Relaxed point defects in La4Bi2O9 (P1)

Each is one defect in a periodic cell, named by the atoms that it adds and removes. Nearby atoms may have rearranged, and its site needn't be the most stable one. Unless it was free, the lattice is the bulk crystal's, which may come from another functional.

One interstitial S atom (Bi8La16O36S, charge -2), loosely relaxed in r2SCAN:
61
Lattice="5.2116 -2.9928 8.7856 -6.417 -2.8743 8.8756 0.3817 -11.6773 0.1182" pbc="T T T"
O -0.847 -7.232 1.622
O -1.074 -4.363 1.724
O -0.734 -10.269 1.896
La 0.106 -2.636 3.149
La 0.34 -8.723 3.243
S 1.627 -5.004 4.302
O -1.238 -12.795 4.438
O -1.175 -7.084 4.446
O 1.09 -1.708 5.043
O 0.832 -9.873 5.171
La 0.06 -11.889 6.358
La -0.261 -6.051 6.399
Bi -3.47 -3.089 6.463
Bi 2.301 -2.931 6.481
Bi -3.323 -8.97 6.616
Bi 2.463 -9.007 6.552
O -1.653 -10.377 7.441
O -1.817 -4.575 7.387
O 4.218 -10.347 7.46
O 4.07 -7.4 7.537
O 4.122 -4.54 7.504
O -4.347 -13.216 7.597
O 1.207 -7.477 7.624
O -4.636 -7.319 7.574
O 1.109 -4.462 7.649
O -1.44 -13.334 7.711
O 4.373 -13.244 7.699
O -1.729 -7.426 7.676
O -4.573 -4.35 7.794
O 1.441 -10.298 7.928
O 1.481 -13.306 8.045
O -4.41 -10.159 8.05
La -0.394 -8.914 8.829
La -0.547 -3.115 8.84
La -3.121 -5.914 8.914
La 2.748 -5.911 8.868
La -6.301 -2.955 8.899
La -2.804 -11.852 8.999
La 3.029 -11.806 9.066
O -1.378 -10.445 10.303
O 3.965 -4.371 10.318
O -1.876 -4.49 10.374
O -1.559 -7.502 10.604
O -1.365 -13.385 10.73
O -4.667 -4.624 10.706
O 1.237 -4.928 10.802
O -4.049 -11.247 11.113
O 1.7 -10.929 11.091
Bi 2.979 -14.944 11.598
Bi -2.821 -9.319 11.57
Bi 2.993 -9.185 11.631
Bi -2.673 -14.966 11.788
La -0.561 -5.889 11.937
La -0.249 -11.755 12.011
O -1.518 -9.996 13.123
O -1.373 -15.824 13.288
O 0.177 -7.028 13.787
O 0.372 -12.936 13.921
La -0.892 -8.776 15.133
La -0.636 -14.663 15.28
La -1.038 -11.632 17.676

One interstitial S atom (Bi8La16O36S), loosely relaxed in r2SCAN:
61
Lattice="5.2116 -2.9928 8.7856 -6.417 -2.8743 8.8756 0.3817 -11.6773 0.1182" pbc="T T T"
O -1.031 -1.368 1.541
O -0.79 -10.177 1.762
O -0.876 -4.394 1.803
La 0.28 -8.595 3.042
La 0.182 -2.826 3.174
S 1.851 -10.772 4.328
O -0.976 -6.894 4.35
O -0.939 -12.877 4.505
O 0.615 -9.825 5.095
O 0.72 -3.98 5.104
La -0.199 -5.822 6.383
La -0.091 -11.784 6.464
Bi 2.297 -3.07 6.523
Bi -3.299 -8.861 6.576
Bi -3.493 -3.023 6.571
Bi 2.65 -8.837 6.663
O 4.037 -4.484 7.396
O -1.786 -4.426 7.424
O -1.621 -10.289 7.478
O 4.241 -10.24 7.472
O 4.306 -13.165 7.622
O 4.125 -7.42 7.616
O -4.554 -7.279 7.607
O -1.649 -7.326 7.632
O 1.416 -13.208 7.695
O -4.395 -13.092 7.668
O 1.278 -7.312 7.665
O -1.516 -13.167 7.767
O 1.44 -10.179 7.87
O 1.261 -4.338 7.923
O -4.379 -10.104 7.95
O -4.564 -4.251 7.979
La -0.344 -8.778 8.811
La -0.557 -2.931 8.824
La -2.877 -11.671 9.041
La 2.959 -11.737 8.966
La -6.096 -8.68 8.954
La -2.999 -5.891 8.974
La 2.821 -5.901 8.971
O 4.26 -10.189 10.318
O -1.569 -4.472 10.315
O -1.503 -10.222 10.403
O -1.465 -7.433 10.603
O -1.351 -13.285 10.724
O -4.26 -10.586 10.94
O 1.567 -5.12 11.037
O 1.665 -10.863 11.09
O -4.198 -5.232 11.086
Bi 2.98 -9.126 11.617
Bi -2.49 -15.11 11.733
Bi 3.183 -15.045 11.693
Bi -2.749 -9.059 11.658
La -0.296 -11.658 12.037
La -0.38 -5.897 11.979
O -1.555 -9.892 13.225
O -1.182 -15.815 13.257
O 0.362 -12.785 13.927
O 0.232 -7.057 13.885
La -0.638 -14.567 15.233
La -0.792 -8.746 15.204
La -0.8 -17.456 17.723

One interstitial S atom (Bi8La16O36S, charge +2), loosely relaxed in r2SCAN:
61
Lattice="5.2116 -2.9928 8.7856 -6.417 -2.8743 8.8756 0.3817 -11.6773 0.1182" pbc="T T T"
La 0.417 -11.44 0.19
O -1.059 -1.293 1.601
O -0.936 -7.194 1.665
O -0.899 -4.361 1.78
La 0.205 -2.845 3.195
La -0.417 -8.766 3.282
S 2.284 -9.479 3.484
O 1.243 -10.301 4.405
O -0.794 -12.883 4.516
O -1.289 -6.924 4.482
O 0.816 -4.061 5.098
La -0.044 -11.75 6.428
La -0.227 -5.805 6.45
Bi 2.322 -3.074 6.524
Bi 2.643 -8.681 6.64
Bi -3.484 -3 6.559
Bi -3.347 -8.797 6.719
O -4.383 -13.05 7.539
O -1.572 -10.292 7.465
O 4.148 -10.109 7.466
O -1.773 -4.427 7.468
O 4.049 -4.355 7.475
O 1.434 -13.156 7.631
O 4.082 -7.32 7.591
O -1.449 -13.149 7.699
O 4.352 -13.007 7.738
O 1.356 -10.129 7.671
O 1.262 -7.327 7.743
O -4.598 -7.208 7.717
O -1.643 -7.325 7.805
O 1.252 -4.309 7.919
O -4.564 -4.149 8.038
O -4.402 -10.069 8.131
La -0.138 -14.575 8.945
La 2.856 -11.635 8.911
La -0.352 -8.841 8.885
La -2.841 -11.816 8.96
La -6.179 -8.589 8.961
La -3.029 -5.808 9.024
La 2.811 -5.812 9.005
O -1.559 -4.412 10.358
O -1.836 -10.255 10.46
O -1.231 -13.19 10.684
O 3.836 -13.168 10.67
O -4.556 -12.731 10.85
O -1.553 -7.456 10.827
O 1.464 -10.508 10.905
O 1.557 -5.248 11.065
O -4.188 -5.178 11.165
Bi 2.909 -8.961 11.623
Bi -2.524 -15.005 11.719
Bi -2.756 -8.896 11.746
Bi 3.085 -15.159 11.807
La -0.333 -11.554 12.054
La -0.429 -5.792 12.083
O -1.497 -9.64 13.222
O -1.256 -15.678 13.298
O 0.207 -6.959 13.938
O 0.324 -12.599 14.006
La -0.659 -14.488 15.264
La -0.785 -8.611 15.289

One interstitial S atom (Bi8La16O36S, charge +4), loosely relaxed in r2SCAN:
61
Lattice="5.2116 -2.9928 8.7856 -6.417 -2.8743 8.8756 0.3817 -11.6773 0.1182" pbc="T T T"
La 0.382 -11.627 0.144
O -0.878 -4.405 1.738
La 0.044 -8.468 3.115
La 0.153 -2.857 3.2
O -1.378 -6.88 4.344
O -0.945 -12.901 4.492
O 0.444 -9.914 5.166
O 0.574 -3.951 5.171
O 1.518 -7.806 5.71
S 0.633 -8.906 6.316
La -0.418 -5.827 6.301
La -0.243 -12.01 6.519
Bi 2.231 -3.227 6.55
Bi -3.386 -8.81 6.721
Bi -3.487 -3.096 6.672
O 1.47 -9.696 7.336
O 4.181 -7.552 7.509
O 4.05 -4.569 7.497
O -1.855 -4.453 7.5
O 4.304 -13.228 7.626
O 4.4 -10.4 7.581
O 1.404 -13.284 7.701
O -4.39 -13.17 7.841
O -1.48 -10.458 7.783
O -4.494 -7.347 7.817
O -1.555 -13.303 7.856
O -1.54 -7.295 7.904
O 1.205 -4.6 7.886
O -4.288 -10.236 7.965
O -4.607 -4.317 8.046
La 2.99 -11.761 8.895
La -0.524 -3.04 8.921
La 2.916 -5.949 9.001
La -3.016 -5.885 9.143
La -2.872 -11.791 9.164
La -6.009 -8.858 9.154
La -0.516 -8.932 9.199
O 4.025 -10.184 10.364
O 4.112 -4.41 10.353
O -1.612 -4.435 10.451
O 4.292 -13.105 10.561
O 1.219 -10.315 10.639
O -1.8 -10.256 10.679
O -1.214 -13.218 10.794
O -1.73 -7.504 10.83
O -4.641 -10.265 10.926
O 1.527 -5.2 10.995
O -4.241 -5.021 11.272
Bi 2.795 -8.916 11.523
Bi 3.089 -15.128 11.706
Bi -2.481 -15.028 11.874
Bi -3.018 -9.026 11.915
La -0.284 -11.52 11.99
La -0.418 -5.936 12.079
O -1.133 -15.789 13.324
O -1.744 -10.033 13.422
O 0.262 -7.169 13.884
O -0.202 -12.242 14.321
Bi -2.446 -11.772 14.802
La -0.695 -8.722 15.295
La -0.55 -14.742 15.356

One interstitial S atom (Bi8La16O36S, charge -1, atomic moments summing to 0.8 μB), loosely relaxed in r2SCAN:
61
Lattice="5.2116 -2.9928 8.7856 -6.417 -2.8743 8.8756 0.3817 -11.6773 0.1182" pbc="T T T"
O -0.848 -7.232 1.603
O -0.999 -4.38 1.777
O -0.725 -10.268 1.864
La 0.114 -2.627 3.139
La 0.316 -8.737 3.237
O -1.222 -12.81 4.432
O -1.058 -6.979 4.4
S 1.983 -4.944 4.379
O 1.092 -1.755 5.067
O 0.827 -9.872 5.165
La 0.053 -11.898 6.35
La -0.259 -6.048 6.422
Bi -3.495 -3.085 6.456
Bi 2.322 -2.905 6.546
Bi -3.333 -8.966 6.602
Bi 2.453 -9.014 6.558
O -1.652 -10.379 7.446
O -1.836 -4.567 7.365
O 4.211 -10.356 7.454
O -4.641 -7.324 7.536
O 4.089 -4.53 7.511
O -4.372 -13.212 7.616
O 1.198 -7.482 7.638
O 4.06 -7.397 7.556
O -1.451 -13.323 7.706
O 4.324 -13.273 7.655
O -1.717 -7.408 7.679
O 1.1 -4.475 7.663
O -4.602 -4.354 7.779
O 1.426 -10.306 7.929
O -4.409 -10.158 8.033
O 1.477 -13.314 8.065
La -0.402 -8.929 8.814
La -0.571 -3.116 8.836
La -3.156 -5.904 8.888
La 2.735 -5.918 8.876
La -6.304 -2.968 8.91
La -2.812 -11.849 8.979
La 3.019 -11.794 9.078
O -1.408 -10.429 10.324
O 3.96 -4.389 10.323
O -1.887 -4.511 10.362
O -1.68 -7.564 10.64
O -1.382 -13.385 10.722
O -4.686 -4.613 10.684
O 1.228 -4.959 10.832
O -4.064 -11.156 11.125
O 1.717 -10.939 11.098
Bi 2.965 -14.974 11.603
Bi -2.811 -9.326 11.596
Bi 3.013 -9.158 11.607
Bi -2.668 -14.97 11.776
La -0.599 -5.905 11.949
La -0.228 -11.771 12
O -1.505 -10.008 13.11
O -1.348 -15.811 13.271
O 0.162 -7.026 13.781
O 0.371 -12.929 13.924
La -0.928 -8.769 15.121
La -0.639 -14.658 15.267
La -1.028 -11.644 17.656

One interstitial S atom (Bi8La16O36S, charge +1, atomic moments summing to 0.8 μB), loosely relaxed in r2SCAN:
61
Lattice="5.2116 -2.9928 8.7856 -6.417 -2.8743 8.8756 0.3817 -11.6773 0.1182" pbc="T T T"
O -1.081 -1.333 1.568
O -0.844 -4.348 1.768
La 0.232 -8.586 3.019
La 0.154 -2.762 3.202
S 1.477 -11.338 3.833
O -0.946 -6.911 4.354
O -1.067 -12.918 4.558
O 0.669 -10.249 4.764
O 0.713 -3.937 5.105
La -0.196 -5.8 6.386
La -0.14 -11.84 6.524
Bi 2.314 -3.062 6.518
Bi -3.291 -8.843 6.618
Bi 2.663 -8.798 6.621
Bi -3.48 -3.009 6.615
O 4.22 -10.202 7.418
O 4.053 -4.455 7.427
O -1.617 -10.298 7.501
O -1.772 -4.426 7.459
O 4.325 -13.128 7.621
O 4.092 -7.416 7.56
O 1.304 -7.338 7.619
O -4.551 -7.247 7.638
O 1.427 -13.217 7.699
O -4.384 -13.074 7.714
O 1.401 -10.177 7.74
O -1.625 -7.308 7.669
O -1.506 -13.193 7.858
O 1.27 -4.35 7.9
O -4.373 -10.079 8.011
O -4.561 -4.237 8.013
La -0.333 -8.786 8.83
La 2.952 -11.696 8.93
La -6.112 -8.635 8.925
La -0.501 -2.966 8.854
La -6.018 -14.434 8.986
La -2.985 -5.868 8.994
La 2.826 -5.874 8.969
La -2.881 -11.679 9.092
O 4.282 -10.151 10.304
O -1.531 -4.488 10.341
O -1.492 -10.228 10.417
O 4.311 -13.112 10.529
O -1.506 -7.444 10.639
O -1.278 -13.284 10.806
O -4.197 -10.759 11.048
O 1.654 -10.722 11.023
O 1.527 -5.1 10.996
O -4.214 -4.998 11.147
Bi 3.024 -9.066 11.624
Bi 3.111 -15.048 11.722
Bi -2.76 -9.094 11.675
Bi -2.37 -15.047 11.769
La -0.365 -5.932 12
La -0.225 -11.586 12.066
O -1.528 -9.857 13.234
O -1.119 -15.802 13.292
O 0.28 -7.053 13.903
O 0.39 -12.742 13.956
La -0.766 -8.696 15.226
La -0.588 -14.558 15.273

One interstitial S atom (Bi8La16O36S, charge +3, atomic moments summing to 0.7 μB), loosely relaxed in r2SCAN:
61
Lattice="5.2116 -2.9928 8.7856 -6.417 -2.8743 8.8756 0.3817 -11.6773 0.1182" pbc="T T T"
La 0.406 -11.454 0.186
O -0.985 -1.363 1.593
O -0.915 -4.399 1.847
La 0.291 -2.885 3.206
S 2.016 -9.523 3.407
La -1.438 -8.79 3.444
O 0.793 -9.863 4.265
O -1.411 -6.512 4.389
O -0.635 -12.926 4.516
O 0.925 -4.1 5.062
La -0.049 -11.744 6.442
La -0.219 -5.722 6.385
Bi 2.374 -3.076 6.496
Bi -3.47 -3.005 6.582
Bi 2.682 -8.683 6.655
Bi -3.369 -8.767 6.752
O -1.589 -10.242 7.406
O 4.202 -10.145 7.456
O -1.737 -4.361 7.5
O 4.06 -4.389 7.454
O 1.446 -13.153 7.573
O -4.345 -13.059 7.614
O 4.094 -7.366 7.642
O -1.405 -13.099 7.73
O 4.369 -13.056 7.658
O 1.385 -10.108 7.724
O -1.656 -7.281 7.72
O 1.272 -7.289 7.657
O -4.603 -7.222 7.801
O 1.268 -4.277 7.914
O -4.55 -4.173 8.038
O -4.369 -10.062 8.164
La 2.907 -11.708 8.844
La -0.368 -8.753 8.792
La -0.101 -14.543 8.968
La -2.796 -11.79 8.975
La -6.163 -8.664 9.011
La -2.996 -5.775 9.027
La 2.805 -5.797 8.964
O -1.69 -10.231 10.426
O -1.502 -4.4 10.387
O 3.853 -13.255 10.545
O 4.163 -10.203 10.47
O -1.359 -13.212 10.733
O -4.656 -12.648 10.806
O -1.495 -7.441 10.784
O 1.639 -5.268 11.089
O -4.108 -5.185 11.177
O 1.739 -11.082 11.322
Bi 2.85 -8.8 11.452
Bi -2.685 -8.893 11.69
Bi 3.196 -15.23 11.821
Bi -2.461 -15.046 11.777
La -0.362 -11.607 12.116
La -0.361 -5.819 12.093
O -1.484 -9.634 13.217
O -1.15 -15.714 13.313
O 0.362 -12.649 14.024
O 0.265 -6.991 13.951
La -0.587 -14.52 15.276
La -0.752 -8.637 15.3

One interstitial N atom (Bi8La16NO36, charge -3), loosely relaxed in r2SCAN:
61
Lattice="5.2116 -2.9928 8.7856 -6.417 -2.8743 8.8756 0.3817 -11.6773 0.1182" pbc="T T T"
O -0.668 -7.248 1.599
O -1.12 -1.341 1.616
O -0.907 -4.362 1.683
La 0.363 -9.035 3.121
La 0.147 -2.862 3.118
O -0.813 -7.226 4.439
O -0.763 -12.946 4.558
O 0.776 -4.257 4.876
O 1.03 -10.079 5.046
Bi 2.542 -3.418 6.095
La -0.199 -5.924 6.401
Bi -3.356 -2.996 6.449
La 0.009 -11.736 6.544
Bi -3.343 -8.822 6.639
Bi 2.421 -8.844 6.578
O -4.314 -13.061 7.289
O -1.622 -10.298 7.407
O 4.098 -10.146 7.364
O -1.732 -4.489 7.418
O 4.03 -7.232 7.492
O 4.045 -4.324 7.532
O -4.626 -7.192 7.583
O -1.738 -7.346 7.736
O 1.248 -4.44 7.681
O -1.473 -13.256 7.789
O 4.501 -12.96 7.822
O 1.176 -7.36 7.754
O 1.377 -10.121 7.94
O -4.525 -4.124 7.883
O 1.311 -13.004 8.056
O -4.414 -10.041 8.072
La -0.429 -3.005 8.811
La -0.481 -8.854 8.929
La -3.098 -5.792 8.931
La 2.763 -5.806 8.935
La -2.87 -11.838 9.033
La 2.961 -11.709 9.02
La -5.886 -14.322 9.087
O -4.563 -12.771 10.448
O -1.607 -10.358 10.363
O -1.719 -4.415 10.351
O -1.266 -13.301 10.75
O -1.631 -7.474 10.708
O 4.024 -13.264 10.795
O -4.392 -5.019 10.952
O 1.342 -5.014 10.951
O 1.727 -10.657 11.084
Bi -2.6 -14.882 11.667
Bi 3.252 -9.226 11.725
Bi 3.096 -15.12 11.852
La -0.259 -11.559 11.956
Bi -2.802 -8.716 12.042
La -0.666 -5.859 12.177
O -1.413 -9.9 13.149
O -1.354 -15.604 13.275
N -2.486 -7.222 13.538
O 0.525 -7.084 13.727
O 0.333 -12.68 13.941
La -0.89 -8.507 15.085
La -0.642 -14.495 15.247
La -1.049 -11.517 17.563

One interstitial N atom (Bi8La16NO36, charge -1), loosely relaxed in r2SCAN:
61
Lattice="5.2116 -2.9928 8.7856 -6.417 -2.8743 8.8756 0.3817 -11.6773 0.1182" pbc="T T T"
O -0.783 -7.331 1.577
O -0.874 -4.443 1.747
La 0.297 -9.024 3.146
La 0.174 -2.865 3.147
O -0.853 -7.063 4.399
O -0.742 -12.868 4.466
O 0.876 -4.088 5.013
O 0.868 -9.953 5.14
La -0.06 -11.712 6.444
La -0.197 -5.845 6.361
Bi -3.501 -3.017 6.42
Bi 2.365 -3.069 6.532
Bi 2.427 -8.923 6.553
Bi -3.36 -8.852 6.664
O -4.368 -13.104 7.338
O -1.625 -10.268 7.436
O 4.089 -10.268 7.411
O -1.773 -4.474 7.392
O 4.01 -4.425 7.405
O 4.062 -7.325 7.526
O 1.194 -7.358 7.639
O -4.629 -7.228 7.635
O -1.52 -13.23 7.674
O 1.436 -13.189 7.67
O -1.721 -7.31 7.724
O 4.353 -13.14 7.763
O 1.249 -4.346 7.862
O -4.571 -4.208 7.867
O 1.358 -10.168 7.957
O -4.409 -10.081 8.1
La -0.422 -8.79 8.817
La -0.558 -2.953 8.771
La 2.785 -5.893 8.935
La -3.1 -5.776 8.943
La -2.915 -11.868 9
La 2.923 -11.765 9.026
La -5.883 -14.39 9.119
O 4.086 -4.41 10.338
O -1.758 -4.335 10.313
O -1.627 -10.235 10.363
N -4.465 -13.048 10.547
O -1.142 -13.226 10.646
O 3.986 -13.333 10.71
O -1.757 -7.422 10.771
O 1.405 -5.186 10.952
O -4.386 -4.919 11.003
O 1.654 -10.816 11.11
O -3.853 -11.943 11.304
Bi -2.686 -14.788 11.643
Bi -2.797 -9.058 11.604
Bi 3.146 -9.238 11.66
Bi 3.098 -15.138 11.758
La -0.308 -11.618 12.033
La -0.58 -5.723 12.011
O -1.549 -9.681 13.135
O -1.359 -15.708 13.276
O 0.1 -6.94 13.828
O 0.252 -12.677 14.003
La -0.716 -14.591 15.217
La -0.854 -8.655 15.208
La -1.057 -11.631 17.602

One interstitial N atom (Bi8La16NO36, charge +1, atomic moments summing to 1.4 μB), loosely relaxed in r2SCAN:
61
Lattice="5.2116 -2.9928 8.7856 -6.417 -2.8743 8.8756 0.3817 -11.6773 0.1182" pbc="T T T"
O -0.881 -7.277 1.616
O -0.875 -4.438 1.736
La 0.199 -2.908 3.14
La -0.251 -8.866 3.394
O -0.678 -12.85 4.426
O -1.209 -6.903 4.427
O 0.821 -4.111 5.04
O 0.744 -9.774 5.149
La 0.001 -11.702 6.396
La -0.241 -5.84 6.384
Bi 2.471 -8.89 6.547
Bi -3.501 -3.059 6.506
Bi 2.319 -3.117 6.493
Bi -3.355 -8.84 6.66
O 4.148 -10.288 7.426
O -1.798 -4.452 7.436
O 4.019 -4.456 7.394
O -4.365 -13.129 7.539
O -1.588 -10.304 7.455
O 4.077 -7.381 7.532
O -1.456 -13.193 7.641
O 1.452 -13.205 7.623
O 1.214 -7.374 7.602
O 4.355 -13.156 7.707
O -4.594 -7.266 7.663
O -1.692 -7.329 7.743
O 1.401 -10.175 7.917
O 1.239 -4.358 7.881
O -4.583 -4.242 7.956
O -4.382 -10.119 8.073
La -0.381 -8.814 8.818
La -0.535 -2.928 8.77
La -2.791 -11.82 8.888
La 2.794 -5.933 8.927
La -6.002 -14.465 8.997
La 2.923 -11.761 8.969
La -3.056 -5.827 8.985
O -1.6 -4.419 10.341
O 4.14 -4.423 10.305
O -1.689 -10.268 10.378
O -1.271 -13.239 10.647
O 4.011 -13.325 10.687
N -4.535 -12.903 10.815
O -1.607 -7.465 10.771
O 1.556 -5.324 11.017
O 1.632 -10.853 11.069
O -4.229 -5.076 11.109
O -4.285 -11.71 11.207
Bi 2.954 -9.105 11.548
Bi -2.739 -8.996 11.641
Bi 3.136 -15.198 11.736
Bi -2.508 -15.004 11.739
La -0.298 -11.634 12.033
La -0.42 -5.837 12.035
O -1.483 -9.697 13.131
O -1.221 -15.744 13.282
O 0.177 -7.009 13.894
O 0.272 -12.668 14.003
La -0.823 -8.724 15.226
La -0.653 -14.574 15.268
La -1.027 -11.665 17.644

One interstitial N atom (Bi8La16NO36, charge +3), loosely relaxed in r2SCAN:
61
Lattice="5.2116 -2.9928 8.7856 -6.417 -2.8743 8.8756 0.3817 -11.6773 0.1182" pbc="T T T"
O -0.837 -7.261 1.598
O -0.753 -10.275 1.84
O 1.33 -3.416 2.501
La 0.429 -8.748 3.215
N 1.371 -4.398 3.307
La -1.371 -2.937 3.295
O -1.181 -12.366 4.383
O -0.914 -7.098 4.406
O 0.656 -4.245 4.369
O 1.043 -9.922 5.101
La -0.051 -11.599 6.404
La -0.267 -5.988 6.368
Bi 2.536 -8.961 6.522
Bi 2.477 -2.933 6.523
Bi -3.293 -8.891 6.632
Bi -3.567 -2.997 6.657
O -1.787 -4.48 7.35
O 4 -4.383 7.345
O 4.244 -10.292 7.47
O -1.585 -10.249 7.528
O 1.24 -7.381 7.509
O 4.267 -13.268 7.614
O 1.45 -13.19 7.618
O -4.548 -7.278 7.626
O 4.156 -7.292 7.556
O 1.189 -4.334 7.628
O -1.481 -13.166 7.737
O -1.629 -7.325 7.673
O -4.412 -13.114 7.798
O 1.443 -10.183 7.933
O -4.381 -10.084 8.061
O -4.555 -4.272 8.1
La -0.557 -2.956 8.676
La 2.719 -5.925 8.753
La -0.307 -8.776 8.896
La -6.226 -8.592 8.937
La -2.977 -5.988 8.931
La -5.993 -14.539 8.996
La 2.979 -11.716 8.966
La -2.829 -11.67 9.066
O -1.799 -4.446 10.331
O 3.996 -4.381 10.321
O -1.335 -10.303 10.419
O 3.8 -7.455 10.449
O -1.511 -7.41 10.635
O -1.332 -13.329 10.799
O 1.801 -11.149 11.087
O -3.97 -11.007 11.205
O 1.67 -5.33 11.267
Bi 3.025 -14.71 11.457
Bi -2.467 -14.828 11.705
Bi 2.961 -9.408 11.683
Bi -2.636 -9.243 11.718
La -0.457 -5.832 12.019
La -0.174 -11.722 12.115
O -1.24 -15.544 13.218
O -1.309 -9.944 13.239
O 0.465 -12.885 13.974
O 0.112 -6.853 13.982
La -0.776 -8.752 15.21
La -0.56 -14.539 15.302

One interstitial N atom (Bi8La16NO36, charge -2, atomic moments summing to 0.8 μB), relaxed in r2SCAN:
61
Lattice="5.2116 -2.9928 8.7856 -6.417 -2.8743 8.8756 0.3817 -11.6773 0.1182" pbc="T T T"
O -1.028 -1.565 1.508
O -0.693 -10.372 1.917
La 0.355 -3.152 2.994
La 0.349 -8.74 3.226
O -0.567 -12.985 4.449
O -0.937 -6.988 4.397
O 0.832 -4.125 5.044
O 0.98 -9.918 5.108
La 0.003 -11.721 6.409
La -0.26 -5.842 6.388
Bi -3.381 -8.887 6.509
Bi 2.535 -8.944 6.597
Bi -3.539 -3.112 6.551
Bi 2.301 -3.123 6.551
O 4.165 -10.385 7.439
O -1.601 -10.312 7.406
O -4.618 -7.327 7.403
O 3.959 -4.5 7.4
O -1.834 -4.434 7.411
O 1.21 -7.358 7.567
O -1.763 -7.34 7.632
O -4.407 -13.184 7.706
O -1.506 -13.17 7.662
O 1.415 -13.206 7.7
O 4.314 -13.249 7.737
O 4.107 -7.401 7.66
O -4.405 -10.164 7.902
O -4.623 -4.363 7.919
O 1.184 -4.354 7.922
O 1.432 -10.19 7.967
La -0.424 -8.77 8.791
La -0.63 -2.922 8.785
La -6.354 -2.918 8.888
La 2.957 -11.798 9.021
La -2.848 -11.714 8.974
La -6.116 -8.694 8.989
La 2.745 -5.982 8.976
La -3.134 -5.989 9.095
O -1.588 -10.168 10.317
O 4.28 -10.315 10.386
O -1.707 -4.367 10.396
N -4.478 -7.657 10.502
O -1.382 -13.172 10.595
O 3.993 -7.509 10.593
O -1.409 -7.373 10.593
O -4.438 -4.579 11.004
O 1.617 -10.993 11.071
O -4.161 -10.91 11.078
O 1.533 -5.128 11.079
Bi -2.978 -9.019 11.505
Bi 2.961 -9.253 11.658
Bi 3.358 -15.178 11.77
Bi -2.545 -14.892 11.816
La -0.401 -11.585 12.019
La -0.443 -5.85 11.991
O -1.615 -9.882 13.184
O -1.363 -15.867 13.341
O 0.216 -12.82 13.894
O 0.18 -7.055 13.865
La -0.904 -8.813 15.148
La -0.673 -14.645 15.284

One interstitial N atom (Bi8La16NO36, atomic moments summing to 0.7 μB), relaxed in r2SCAN:
61
Lattice="5.2116 -2.9928 8.7856 -6.417 -2.8743 8.8756 0.3817 -11.6773 0.1182" pbc="T T T"
O -0.838 -7.308 1.585
O -0.87 -4.438 1.741
La 0.191 -2.889 3.142
La 0.048 -8.976 3.246
O -0.694 -12.856 4.446
O -1.019 -7.01 4.411
O 0.856 -4.104 5.026
O 0.844 -9.885 5.141
La -0.031 -11.708 6.421
La -0.217 -5.856 6.368
Bi 2.456 -8.904 6.545
Bi 2.338 -3.1 6.506
Bi -3.497 -3.027 6.467
Bi -3.34 -8.851 6.657
O -4.366 -13.106 7.405
O -1.606 -10.284 7.444
O 4.125 -10.269 7.409
O -1.774 -4.47 7.416
O 4.022 -4.428 7.41
O 4.083 -7.344 7.533
O 1.446 -13.202 7.635
O 1.213 -7.367 7.617
O -4.603 -7.244 7.643
O -1.488 -13.22 7.672
O 4.368 -13.134 7.738
O -1.698 -7.327 7.734
O 1.383 -10.171 7.927
O 1.247 -4.355 7.867
O -4.571 -4.209 7.922
O -4.396 -10.1 8.072
La -0.387 -8.808 8.821
La -0.537 -2.946 8.768
La 2.796 -5.911 8.931
La -2.858 -11.842 8.96
La 2.913 -11.757 8.993
La -3.072 -5.811 8.951
La -5.959 -14.412 9.059
O -1.669 -4.385 10.323
O 4.115 -4.412 10.328
O -1.63 -10.252 10.368
N -4.599 -12.837 10.592
O 3.904 -13.344 10.685
O -1.216 -13.237 10.667
O -1.666 -7.444 10.775
O 1.464 -5.26 10.965
O 1.627 -10.812 11.065
O -4.296 -5.015 11.051
O -4.151 -11.677 11.155
Bi 3.061 -9.181 11.609
Bi -2.757 -9.035 11.618
Bi -2.588 -14.92 11.679
Bi 3.105 -15.176 11.756
La -0.285 -11.62 12.034
La -0.5 -5.783 12.019
O -1.503 -9.689 13.133
O -1.347 -15.693 13.255
O 0.119 -6.948 13.871
O 0.283 -12.686 13.987
La -0.678 -14.566 15.239
La -0.837 -8.684 15.224
La -1.031 -11.646 17.625

One interstitial N atom (Bi8La16NO36, charge +2, atomic moments summing to 0.7 μB), loosely relaxed in r2SCAN:
61
Lattice="5.2116 -2.9928 8.7856 -6.417 -2.8743 8.8756 0.3817 -11.6773 0.1182" pbc="T T T"
La 0.179 -5.686 0.129
O -0.853 -7.274 1.633
O -0.73 -10.279 1.797
O 1.387 -3.498 2.481
La 0.417 -8.775 3.209
La -0.97 -2.981 3.219
N 1.475 -4.53 3.375
O -1.09 -12.496 4.4
O -0.963 -7.197 4.448
O 0.666 -4.29 4.49
O 1.071 -9.95 5.1
La -0.279 -5.953 6.332
La -0.047 -11.613 6.414
Bi 2.536 -8.956 6.535
Bi 2.428 -2.948 6.485
Bi -3.312 -8.848 6.637
Bi -3.555 -3.005 6.638
O 3.97 -4.379 7.317
O -1.801 -4.469 7.366
O 4.238 -10.268 7.521
O -1.597 -10.246 7.501
O 1.229 -7.364 7.481
O 1.43 -13.187 7.629
O 4.24 -13.242 7.566
O -4.572 -7.257 7.63
O 4.152 -7.281 7.592
O -1.67 -7.312 7.677
O 1.176 -4.32 7.661
O -1.486 -13.162 7.753
O -4.415 -13.086 7.752
O 1.44 -10.178 7.937
O -4.383 -10.052 8.081
O -4.564 -4.256 8.087
La -0.568 -2.959 8.695
La 2.693 -5.911 8.777
La -0.317 -8.76 8.87
La 2.978 -11.722 8.987
La -3.011 -5.982 8.971
La -2.84 -11.668 9.052
O -1.799 -4.442 10.343
O 4.091 -4.397 10.279
O -1.349 -10.295 10.38
O 3.712 -7.503 10.447
O -1.434 -7.379 10.614
O -1.354 -13.325 10.816
O 1.744 -11.12 11.076
O -3.986 -11.019 11.192
O 1.683 -5.222 11.181
Bi 3.067 -14.835 11.497
Bi -2.459 -14.844 11.739
Bi 2.943 -9.421 11.724
Bi -2.696 -9.202 11.652
La -0.398 -5.821 12.001
La -0.237 -11.676 12.107
O -1.172 -15.529 13.216
O -1.426 -9.9 13.225
O 0.372 -12.79 14.002
O 0.128 -6.881 13.963
La -0.813 -8.744 15.205
La -0.581 -14.497 15.319
La -0.799 -17.493 17.731
